Relaxed structures: Fm-3m DyH2(111) on Cmcm VB(010)

8 cells of DyH2(111) on 10 of VB(010), with [1-21] along [100]; the film is strained by +1.1% and −4.2% in the plane and +0.7% along its normal. The learned potential PET-MAD placed the film on the substrate, for up to three pairs of terminations. DFT then relaxed up to 6 Å on each side of the interface, with the rest of the substrate held and the rest of the film rigid, and the same atoms of each slab alone.

The interface (60 B, 32 Dy, 64 H and 60 V atoms), relaxed in r2SCAN+rVV10:
216
Lattice="0 6.0616 0 -14.776 0 0 0 0 35.84" pbc="T T F"
V -12.56 0 6.577
V -9.605 0 6.577
V -6.65 0 6.577
V -3.695 0 6.577
V -0.74 0 6.577
V -12.56 3.031 6.577
V -9.605 3.031 6.577
V -6.65 3.031 6.577
V -3.695 3.031 6.577
V -0.74 3.031 6.577
B -14.037 1.512 7.144
B -11.082 1.512 7.144
B -8.127 1.512 7.144
B -5.172 1.512 7.144
B -2.217 1.512 7.144
B -14.037 4.543 7.144
B -11.082 4.543 7.144
B -8.127 4.543 7.144
B -5.172 4.543 7.144
B -2.217 4.543 7.144
B -12.56 1.516 8.15
B -9.605 1.516 8.15
B -6.65 1.516 8.15
B -3.695 1.516 8.15
B -0.739 1.516 8.15
B -12.56 4.547 8.15
B -9.605 4.547 8.15
B -6.65 4.547 8.15
B -3.695 4.547 8.15
B -0.739 4.547 8.15
V -14.037 0 8.832
V -11.082 0 8.832
V -8.126 0 8.832
V -5.171 0 8.832
V -2.216 0 8.832
V -14.037 3.031 8.832
V -11.082 3.031 8.832
V -8.126 3.031 8.832
V -5.171 3.031 8.832
V -2.216 3.031 8.832
V -12.56 1.516 10.47
V -9.604 1.516 10.47
V -6.649 1.516 10.47
V -3.694 1.516 10.47
V -0.739 1.516 10.47
V -12.56 4.547 10.47
V -9.604 4.547 10.47
V -6.649 4.547 10.47
V -3.694 4.547 10.47
V -0.739 4.547 10.47
B -14.037 0 11.136
B -11.082 0 11.136
B -8.127 0 11.136
B -5.172 0 11.136
B -2.216 0 11.136
B -14.037 3.031 11.136
B -11.082 3.031 11.136
B -8.127 3.031 11.136
B -5.172 3.031 11.136
B -2.216 3.031 11.136
B -12.56 0 12.143
B -9.604 0 12.143
B -6.649 0 12.143
B -3.694 0 12.143
B -0.739 0 12.143
B -12.56 3.031 12.143
B -9.604 3.031 12.143
B -6.649 3.031 12.143
B -3.694 3.031 12.143
B -0.739 3.031 12.143
V -14.037 1.518 12.832
V -11.084 1.518 12.815
V -8.125 1.517 12.813
V -5.174 1.517 12.814
V -2.214 1.517 12.819
V -14.037 4.548 12.832
V -11.084 4.548 12.819
V -8.125 4.548 12.814
V -5.174 4.548 12.813
V -2.214 4.548 12.815
V -3.7 3.029 14.441
V -9.599 6.06 14.441
V -12.562 0 14.485
V -6.648 0.004 14.473
V -3.694 0.013 14.452
V -0.739 0.005 14.493
V -12.56 3.035 14.493
V -9.605 3.044 14.452
V -6.651 3.035 14.473
V -0.737 3.031 14.485
B -11.082 1.51 15.14
B -8.117 1.513 15.143
B -5.181 4.544 15.143
B -2.216 4.541 15.14
B -14.035 1.515 15.197
B -5.185 1.527 15.155
B -2.216 1.532 15.162
B -14.04 4.546 15.197
B -11.083 4.563 15.162
B -8.113 4.558 15.155
B -9.596 1.472 16.065
B -3.71 1.575 16.132
B -3.703 4.503 16.065
B -9.588 4.606 16.133
B -12.533 1.511 16.191
B -6.66 1.519 16.189
B -0.752 1.52 16.212
B -6.638 4.55 16.19
B -0.766 4.542 16.191
B -12.547 4.551 16.212
V -5.067 0.014 16.777
V -2.359 0.018 16.766
V -14.002 3.021 16.816
V -10.94 3.049 16.766
V -8.232 3.045 16.776
V -5.2 3.015 16.783
V -2.235 3.021 16.788
V -8.099 6.046 16.782
V -14.073 6.052 16.816
V -11.064 6.052 16.788
H -9.566 2.844 18.132
H -3.734 5.875 18.132
H -13.37 2.698 18.486
H -5.575 2.733 18.515
H -2.082 2.736 18.532
H -14.71 5.729 18.485
H -11.221 5.766 18.532
H -7.728 5.764 18.515
Dy -0.338 1.641 19.203
Dy -11.461 1.673 19.24
Dy -7.391 1.674 19.204
Dy -3.83 1.707 19.216
Dy -12.965 4.672 19.204
Dy -9.473 4.738 19.215
Dy -5.913 4.705 19.204
Dy -1.844 4.704 19.241
H -13.204 0.716 20.043
H -5.652 0.709 20.029
H -9.441 0.85 19.98
H -7.652 3.739 20.029
H -0.1 3.747 20.043
H -3.864 3.881 19.98
H -2.084 0.67 20.066
H -11.219 3.701 20.066
H -11.28 1.745 21.491
H -7.577 1.747 21.47
H -3.879 1.734 21.466
H -0.194 1.721 21.48
H -13.111 4.752 21.48
H -9.426 4.764 21.465
H -5.729 4.777 21.47
H -2.026 4.776 21.491
Dy -9.423 0.773 22.227
Dy -3.883 3.804 22.227
Dy -13.125 0.758 22.255
Dy -5.729 0.779 22.255
Dy -2.035 0.773 22.273
Dy -11.27 3.804 22.273
Dy -7.576 3.81 22.255
Dy -0.181 3.789 22.255
H -13.113 2.819 23.027
H -9.417 2.826 23.016
H -5.728 2.838 23.026
H -2.04 2.834 23.029
H -0.192 5.85 23.027
H -11.265 5.865 23.029
H -7.577 5.869 23.026
H -3.888 5.857 23.017
H -13.117 0.788 24.473
H -9.423 0.788 24.473
H -5.729 0.788 24.473
H -2.035 0.788 24.473
H -11.27 3.819 24.473
H -7.576 3.819 24.473
H -3.882 3.819 24.473
H -0.188 3.819 24.473
Dy -13.118 2.843 25.245
Dy -9.424 2.843 25.245
Dy -5.73 2.843 25.245
Dy -2.036 2.843 25.245
Dy -11.271 5.874 25.245
Dy -7.577 5.874 25.245
Dy -3.883 5.874 25.245
Dy -0.189 5.874 25.245
H -11.27 1.867 26.046
H -7.576 1.867 26.046
H -3.882 1.867 26.046
H -0.188 1.867 26.046
H -13.117 4.897 26.046
H -9.423 4.897 26.046
H -5.729 4.897 26.046
H -2.035 4.897 26.046
H -13.123 2.861 27.521
H -9.429 2.861 27.521
H -5.735 2.861 27.521
H -2.041 2.861 27.521
H -11.276 5.892 27.521
H -7.582 5.892 27.521
H -3.888 5.892 27.521
H -0.194 5.892 27.521
Dy -11.271 1.886 28.238
Dy -7.577 1.886 28.238
Dy -3.883 1.886 28.238
Dy -0.189 1.886 28.238
Dy -13.118 4.917 28.238
Dy -9.424 4.917 28.238
Dy -5.73 4.917 28.238
Dy -2.036 4.917 28.238
H -13.117 0.908 29.196
H -9.423 0.908 29.196
H -5.729 0.908 29.196
H -2.035 0.908 29.196
H -11.27 3.939 29.196
H -7.576 3.939 29.196
H -3.882 3.939 29.196
H -0.188 3.939 29.196

The strained slab of Fm-3m DyH2(111) alone (32 Dy and 64 H atoms), relaxed in r2SCAN+rVV10:
96
Lattice="0 6.0616 0 -14.776 0 0 0 0 24" pbc="T T F"
H -13.118 2.716 6.617
H -9.424 2.716 6.617
H -5.73 2.716 6.617
H -2.036 2.716 6.617
H -11.271 5.747 6.617
H -7.577 5.747 6.617
H -3.883 5.747 6.617
H -0.189 5.747 6.617
Dy -11.271 1.735 7.584
Dy -7.577 1.735 7.584
Dy -3.883 1.735 7.584
Dy -0.189 1.735 7.584
Dy -13.118 4.766 7.584
Dy -9.424 4.766 7.584
Dy -5.73 4.766 7.584
Dy -2.036 4.766 7.584
H -13.118 0.768 8.249
H -9.424 0.768 8.249
H -5.73 0.768 8.249
H -2.036 0.768 8.249
H -11.271 3.799 8.249
H -7.577 3.799 8.249
H -3.883 3.799 8.249
H -0.189 3.799 8.249
H -11.274 1.764 9.729
H -7.58 1.765 9.729
H -3.886 1.764 9.729
H -0.192 1.765 9.729
H -13.121 4.795 9.729
H -9.427 4.795 9.729
H -5.733 4.795 9.729
H -2.039 4.795 9.729
Dy -13.121 0.796 10.507
Dy -9.427 0.796 10.507
Dy -5.733 0.796 10.507
Dy -2.039 0.796 10.507
Dy -11.274 3.827 10.507
Dy -7.58 3.827 10.507
Dy -3.886 3.827 10.507
Dy -0.192 3.827 10.507
H -13.122 2.856 11.294
H -9.428 2.856 11.294
H -5.734 2.856 11.294
H -2.04 2.856 11.294
H -11.275 5.886 11.294
H -7.581 5.886 11.294
H -3.887 5.886 11.294
H -0.193 5.886 11.294
H -13.126 0.812 12.731
H -9.432 0.812 12.731
H -5.738 0.812 12.731
H -2.044 0.812 12.731
H -11.279 3.843 12.731
H -7.585 3.843 12.731
H -3.891 3.843 12.731
H -0.197 3.843 12.731
Dy -13.126 2.866 13.503
Dy -9.432 2.866 13.503
Dy -5.739 2.866 13.503
Dy -2.044 2.866 13.503
Dy -11.279 5.897 13.503
Dy -7.585 5.897 13.503
Dy -3.891 5.897 13.503
Dy -0.198 5.897 13.503
H -11.279 1.89 14.303
H -7.585 1.89 14.303
H -3.891 1.89 14.303
H -0.197 1.89 14.303
H -13.126 4.921 14.303
H -9.432 4.921 14.303
H -5.738 4.921 14.303
H -2.044 4.921 14.303
H -13.132 2.884 15.778
H -9.438 2.884 15.778
H -5.744 2.884 15.778
H -2.05 2.884 15.778
H -11.285 5.915 15.778
H -7.591 5.915 15.778
H -3.897 5.915 15.778
H -0.203 5.915 15.778
Dy -11.279 1.909 16.495
Dy -7.585 1.909 16.495
Dy -3.891 1.909 16.495
Dy -0.197 1.909 16.495
Dy -13.126 4.94 16.495
Dy -9.432 4.94 16.495
Dy -5.738 4.94 16.495
Dy -2.044 4.94 16.495
H -13.126 0.932 17.453
H -9.432 0.932 17.453
H -5.738 0.932 17.453
H -2.044 0.932 17.453
H -11.279 3.963 17.453
H -7.585 3.963 17.453
H -3.891 3.963 17.453
H -0.197 3.963 17.453

The interface (60 B, 32 Dy, 64 H and 60 V atoms), relaxed in r2SCAN+rVV10:
216
Lattice="0 6.0616 0 -14.776 0 0 0 0 36" pbc="T T F"
B -12.556 3.029 6.55
B -9.601 3.029 6.55
B -6.646 3.029 6.55
B -3.691 3.029 6.55
B -0.736 3.029 6.55
B -12.556 6.059 6.55
B -9.601 6.059 6.55
B -6.646 6.059 6.55
B -3.691 6.059 6.55
B -0.736 6.059 6.55
V -14.035 1.515 6.9
V -11.08 1.515 6.9
V -8.125 1.515 6.9
V -5.17 1.515 6.9
V -2.214 1.515 6.9
V -14.035 4.546 6.9
V -11.08 4.546 6.9
V -8.125 4.546 6.9
V -5.17 4.546 6.9
V -2.214 4.546 6.9
V -12.559 3.03 8.657
V -9.604 3.03 8.657
V -6.649 3.03 8.657
V -3.693 3.03 8.657
V -0.738 3.03 8.657
V -12.559 6.061 8.657
V -9.604 6.061 8.657
V -6.649 6.061 8.657
V -3.693 6.061 8.657
V -0.738 6.061 8.657
B -14.037 1.514 9.28
B -11.082 1.514 9.28
B -8.127 1.514 9.28
B -5.171 1.514 9.28
B -2.216 1.514 9.28
B -14.037 4.545 9.28
B -11.082 4.545 9.28
B -8.127 4.545 9.28
B -5.171 4.545 9.28
B -2.216 4.545 9.28
B -12.56 1.515 10.309
B -9.605 1.515 10.309
B -6.649 1.515 10.309
B -3.694 1.515 10.309
B -0.739 1.515 10.309
B -12.56 4.546 10.309
B -9.605 4.546 10.309
B -6.649 4.546 10.309
B -3.694 4.546 10.309
B -0.739 4.546 10.309
V -14.037 0 10.982
V -11.082 0 10.982
V -8.126 0 10.982
V -5.171 0 10.982
V -2.216 0 10.982
V -14.037 3.031 10.982
V -11.082 3.031 10.982
V -8.126 3.031 10.982
V -5.171 3.031 10.982
V -2.216 3.031 10.982
V -12.557 1.519 12.613
V -9.6 1.521 12.614
V -6.651 1.518 12.615
V -3.692 1.516 12.614
V -0.741 1.516 12.615
V -12.561 4.549 12.613
V -9.601 4.546 12.615
V -6.65 4.547 12.614
V -3.69 4.548 12.615
V -0.741 4.552 12.614
B -14.044 0.019 13.288
B -5.163 0.001 13.288
B -2.215 0.02 13.303
B -14.036 3.022 13.282
B -11.074 3.05 13.288
B -5.178 3.031 13.288
B -2.216 3.018 13.291
B -8.126 3.05 13.303
B -8.125 6.049 13.291
B -11.081 6.053 13.282
B -12.56 0.007 14.315
B -3.688 0.012 14.342
B -0.74 0.018 14.344
B -12.556 3.038 14.315
B -9.601 3.049 14.344
B -6.652 3.042 14.342
B -3.692 3.026 14.318
B -0.738 3.024 14.325
B -9.602 6.055 14.325
B -6.649 6.058 14.318
V -11.075 1.52 14.91
V -8.129 1.519 14.922
V -5.177 1.514 14.943
V -5.163 4.545 14.942
V -2.211 4.55 14.922
V -14.042 4.551 14.911
V -14.028 1.526 14.997
V -2.214 1.53 15.026
V -11.088 4.557 14.999
V -8.126 4.561 15.025
V -12.558 0.019 16.613
V -9.621 0.03 16.635
V -6.65 0.011 16.608
V -12.558 3.049 16.614
V -3.69 3.043 16.607
V -0.719 3.061 16.634
V -6.619 3.029 16.835
V -3.719 6.059 16.835
V -0.719 0.007 16.85
V -9.619 3.038 16.851
B -11.072 1.522 16.989
B -8.136 1.534 16.988
B -14.043 4.551 16.992
B -2.203 4.565 16.987
B -5.196 1.488 17.073
B -5.143 4.52 17.069
B -13.94 1.53 17.254
B -2.228 1.58 17.301
B -11.175 4.562 17.259
B -8.11 4.61 17.299
H -9.743 2.873 18.711
H -6.27 2.915 18.671
H -4.061 5.943 18.673
H -0.585 5.905 18.71
Dy -11.667 1.831 19.388
Dy -7.947 1.847 19.439
Dy -4.212 1.887 19.416
Dy -13.433 4.862 19.389
Dy -6.111 4.92 19.415
Dy -2.377 4.879 19.439
Dy -0.546 1.859 19.484
Dy -9.778 4.889 19.485
H -13.593 0.774 20.24
H -9.82 1.007 20.2
H -5.999 0.963 20.194
H -13.458 2.846 20.155
H -11.506 3.804 20.241
H -4.326 3.993 20.193
H -0.504 4.038 20.2
H -11.641 5.877 20.166
H -2.385 0.784 20.268
H -2.397 2.874 20.335
H -7.939 3.814 20.268
H -7.926 5.904 20.335
H -11.629 1.874 21.686
H -7.937 1.901 21.718
H -4.239 1.906 21.684
H -0.539 1.889 21.722
H -13.469 4.904 21.686
H -9.782 4.919 21.723
H -6.082 4.937 21.683
H -2.385 4.932 21.718
Dy -13.485 0.904 22.483
Dy -9.776 0.943 22.489
Dy -6.056 0.946 22.463
Dy -2.4 0.915 22.473
Dy -11.612 3.935 22.483
Dy -7.921 3.946 22.473
Dy -4.265 3.977 22.463
Dy -0.546 3.974 22.49
H -13.477 2.974 23.211
H -9.772 2.993 23.223
H -6.078 2.995 23.226
H -2.397 2.994 23.219
H -11.62 6.005 23.212
H -7.924 6.025 23.22
H -4.243 6.027 23.226
H -0.549 6.024 23.223
H -13.472 0.956 24.672
H -9.778 0.956 24.672
H -6.084 0.956 24.672
H -2.39 0.956 24.672
H -11.625 3.986 24.672
H -7.931 3.986 24.672
H -4.237 3.986 24.672
H -0.543 3.986 24.672
Dy -13.472 3.01 25.444
Dy -9.778 3.01 25.444
Dy -6.085 3.01 25.444
Dy -2.39 3.01 25.444
Dy -11.625 6.041 25.444
Dy -7.931 6.041 25.444
Dy -4.237 6.041 25.444
Dy -0.543 6.041 25.444
H -11.625 2.034 26.244
H -7.931 2.034 26.244
H -4.237 2.034 26.244
H -0.543 2.034 26.244
H -13.472 5.065 26.244
H -9.778 5.065 26.244
H -6.084 5.065 26.244
H -2.39 5.065 26.244
H -13.478 3.028 27.719
H -9.784 3.028 27.719
H -6.09 3.028 27.719
H -2.396 3.028 27.719
H -11.631 6.059 27.719
H -7.937 6.059 27.719
H -4.243 6.059 27.719
H -0.549 6.059 27.719
Dy -11.625 2.053 28.437
Dy -7.931 2.053 28.437
Dy -4.237 2.053 28.437
Dy -0.543 2.053 28.437
Dy -13.472 5.084 28.437
Dy -9.778 5.084 28.437
Dy -6.084 5.084 28.437
Dy -2.39 5.084 28.437
H -13.472 1.075 29.395
H -9.778 1.075 29.395
H -6.084 1.075 29.395
H -2.39 1.075 29.395
H -11.625 4.106 29.395
H -7.931 4.106 29.395
H -4.237 4.106 29.395
H -0.543 4.106 29.395
